Relaxed surfaces of Mg4Ga3B6 (R-3m)

Miller indices refer to the conventional cell with roughly a = 3.1 Å, c = 56.6 Å. A slab's termination, or an adsorbate's site, needn't be the most stable one. Unless it was free, the lattice is the bulk crystal's, which may come from another functional.

A (0001) slab (6 B, 3 Ga and 4 Mg atoms), relaxed in RPBE with the first 9 atoms held:
13
Lattice="3.1387 0 0 -1.5694 2.7182 0 0 0 31.4831" pbc="T T F"
Mg 1.569 0.906 11.636
B 0 0 13.282
B 0 1.812 13.286
Mg 1.569 0.906 15.069
B 0 0 16.818
B 0 1.812 16.813
Mg 1.569 0.906 18.562
B 0 0 20.345
B 0 1.812 20.35
Ga 0 0 6.953
Ga 0 1.812 9.242
Mg 1.569 0.906 22.029
Ga 0 0 24.513

A (0001) slab with H added as an adsorbate (18 B, 9 Ga, 1 H and 12 Mg atoms), relaxed in RPBE with the first 33 atoms held:
40
Lattice="0 5.4364 0 -4.7081 2.7182 0 0 0 31.4831" pbc="T T F"
Ga 0 0 5.703
Ga -1.569 2.718 5.703
Ga -3.139 5.436 5.703
Ga -3.139 1.812 7.992
Ga 0 1.812 7.992
Ga -1.569 4.53 7.992
Mg -1.569 0.906 10.386
Mg -3.139 3.624 10.386
Mg 0 3.624 10.386
B 0 0 12.032
B -3.139 1.812 12.036
B 0 1.812 12.036
B -1.569 2.718 12.032
B -1.569 4.53 12.036
B -3.139 5.436 12.032
Mg -1.569 0.906 13.819
Mg -3.139 3.624 13.819
Mg 0 3.624 13.819
B 0 0 15.568
B -3.139 1.812 15.563
B 0 1.812 15.563
B -1.569 2.718 15.568
B -1.569 4.53 15.563
B -3.139 5.436 15.568
Mg -1.569 0.906 17.312
Mg -3.139 3.624 17.312
Mg 0 3.624 17.312
B 0 0 19.095
B -3.139 1.812 19.1
B 0 1.812 19.1
B -1.569 2.718 19.095
B -1.569 4.53 19.1
B -3.139 5.436 19.095
Mg -1.558 0.903 20.774
Mg -3.13 3.616 20.774
Mg -0.015 3.633 20.775
Ga -1.651 2.629 23.224
Ga -4.672 2.833 23.224
Ga -3.196 5.47 23.25
H -0.87 4.127 24.012

A (0001) slab with H added as an adsorbate (18 B, 9 Ga, 1 H and 12 Mg atoms), relaxed in RPBE with the first 33 atoms held:
40
Lattice="0 5.4364 0 -4.7081 2.7182 0 0 0 31.4831" pbc="T T F"
Ga 0 0 5.72
Ga -1.569 2.718 5.72
Ga -3.139 5.436 5.72
Mg -1.569 0.906 8.204
Mg -3.139 3.624 8.204
Mg 0 3.624 8.204
B 0 0 9.888
B -3.139 1.812 9.883
B 0 1.812 9.883
B -1.569 2.718 9.888
B -1.569 4.53 9.883
B -3.139 5.436 9.888
Mg -1.569 0.906 11.671
Mg -3.139 3.624 11.671
Mg 0 3.624 11.671
B 0 0 13.415
B -3.139 1.812 13.42
B 0 1.812 13.42
B -1.569 2.718 13.415
B -1.569 4.53 13.42
B -3.139 5.436 13.415
Mg -1.569 0.906 15.164
Mg -3.139 3.624 15.164
Mg 0 3.624 15.164
B -3.139 1.812 16.947
B 0 1.812 16.947
B -1.569 4.53 16.947
B 0 0 16.952
B -1.569 2.718 16.952
B -3.139 5.436 16.952
Mg -1.569 0.906 18.597
Mg -3.139 3.624 18.597
Mg 0 3.624 18.597
Ga 0 1.857 20.979
Ga -1.531 4.508 20.979
Ga -3.177 7.226 20.979
Ga 0 0.121 23.422
Ga -1.674 2.658 23.422
Ga -3.034 5.376 23.422
H 0 3.624 23.936

A (0001) slab (18 B, 9 Ga and 12 Mg atoms), relaxed in RPBE with the first 33 atoms held:
39
Lattice="0 5.4364 0 -4.7081 2.7182 0 0 0 31.4831" pbc="T T F"
Ga 0 0 5.703
Ga -1.569 2.718 5.703
Ga -3.139 5.436 5.703
Ga -3.139 1.812 7.992
Ga 0 1.812 7.992
Ga -1.569 4.53 7.992
Mg -1.569 0.906 10.386
Mg -3.139 3.624 10.386
Mg 0 3.624 10.386
B 0 0 12.032
B -3.139 1.812 12.036
B 0 1.812 12.036
B -1.569 2.718 12.032
B -1.569 4.53 12.036
B -3.139 5.436 12.032
Mg -1.569 0.906 13.819
Mg -3.139 3.624 13.819
Mg 0 3.624 13.819
B 0 0 15.568
B -3.139 1.812 15.563
B 0 1.812 15.563
B -1.569 2.718 15.568
B -1.569 4.53 15.563
B -3.139 5.436 15.568
Mg -1.569 0.906 17.312
Mg -3.139 3.624 17.312
Mg 0 3.624 17.312
B 0 0 19.095
B -3.139 1.812 19.1
B 0 1.812 19.1
B -1.569 2.718 19.095
B -1.569 4.53 19.1
B -3.139 5.436 19.095
Mg -1.57 0.906 20.792
Mg -3.139 3.625 20.792
Mg -0.001 3.625 20.794
Ga -4.702 2.732 23.224
Ga -1.578 2.706 23.224
Ga -3.15 5.443 23.224
